Relaxed surfaces of Ta2WMo2O14 (P1)

Miller indices refer to the conventional cell with roughly a = 5.4 Å, b = 5.5 Å, c = 10.5 Å, alpha = 92.9°, beta = 102.5°, gamma = 117.8°. A slab's termination, or an adsorbate's site, needn't be the most stable one. Unless it was free, the lattice is the bulk crystal's, which may come from another functional.

A (001) slab (4 Mo, 28 O, 4 Ta and 2 W atoms), relaxed in r2SCAN+rVV10 with the first 23 atoms held:
38
Lattice="5.3964 0 0 -2.5491 4.8441 0 0 0 36.2731" pbc="T T F"
O 4.821 0.452 12.264
Ta 3.238 1.392 13.151
O 1.681 2.337 13.72
O 0.282 4.695 14.19
O -1.007 2.161 14.444
Ta 0.571 3.037 15.085
O 2.16 3.834 16.047
O 0.938 1.492 16.337
O -0.521 3.784 16.669
Mo -1.997 4.712 16.991
O 3.873 1.144 17.569
O -2.172 4.656 18.704
Mo 3.726 1.08 19.285
O 2.237 1.998 19.629
O 0.816 4.278 19.919
O -0.413 1.988 20.171
W 1.161 2.764 21.21
O 2.661 3.586 21.775
O 1.368 1.158 22.017
O -0.004 3.489 22.384
Ta -1.588 4.428 23.27
O 4.801 0.53 23.84
O 3.402 2.888 24.309
O 0.896 2.865 7.581
Mo 0.519 2.928 9.213
O -0.98 3.901 9.438
O 0.217 1.262 9.831
O 1.85 3.715 10.112
W -1.958 4.57 11.089
O 2.095 0.555 11.65
O 3.68 2.967 11.897
O 2.111 0.359 24.57
Ta 3.699 1.229 25.21
O -0.122 2.136 26.113
O 1.594 4.512 26.407
O 2.662 1.855 26.87
Mo 1.206 2.879 27.057
O 0.78 2.983 28.677

A (001) slab (6 Mo, 42 O, 6 Ta and 3 W atoms), relaxed in r2SCAN+rVV10 with the first 21 atoms held:
57
Lattice="5.3964 0 0 -2.5491 4.8441 0 0 0 46.3923" pbc="T T F"
O 3.873 1.144 17.569
O -2.172 4.656 18.704
Mo 3.726 1.08 19.285
O 2.237 1.998 19.629
O 0.816 4.278 19.919
O -0.413 1.988 20.171
W 1.161 2.764 21.21
O 2.661 3.586 21.775
O 1.368 1.158 22.017
O -0.004 3.489 22.384
Ta -1.588 4.428 23.27
O 4.801 0.53 23.84
O 3.402 2.888 24.309
O 2.113 0.353 24.563
Ta 3.69 1.229 25.204
O -0.117 2.026 26.166
O 1.509 4.528 26.456
O 2.598 1.977 26.788
Mo 1.123 2.904 27.11
O -0.953 4.181 27.688
O 0.948 2.848 28.823
O 0.883 2.842 7.597
Mo 0.504 2.914 9.228
O -0.989 3.902 9.446
O 0.191 1.252 9.852
O 1.841 3.694 10.123
W -1.967 4.556 11.1
O 2.076 0.552 11.662
O 3.689 2.951 11.898
O 4.8 0.417 12.283
Ta 3.242 1.382 13.16
O 1.688 2.352 13.715
O 0.264 4.697 14.202
O -1.003 2.15 14.451
Ta 0.576 3.033 15.084
O 2.16 3.834 16.047
O 0.944 1.488 16.335
O -0.519 3.778 16.674
Mo -1.992 4.709 16.991
Mo -1.099 4.117 29.404
O -0.036 0.196 29.746
O 3.932 2.472 30.041
O 2.711 0.177 30.29
W 4.283 0.955 31.328
O 0.382 1.788 31.891
O 1.958 4.193 32.131
O 3.109 1.665 32.506
Ta 1.533 2.625 33.385
O -0.004 3.614 33.93
O 1.061 1.099 34.431
O 2.701 3.375 34.68
Ta -1.121 4.284 35.308
O 2.996 0.37 36.197
O -0.655 2.728 36.504
O 0.382 0.051 36.97
Mo 4.334 1.095 37.145
O 3.901 1.2 38.762
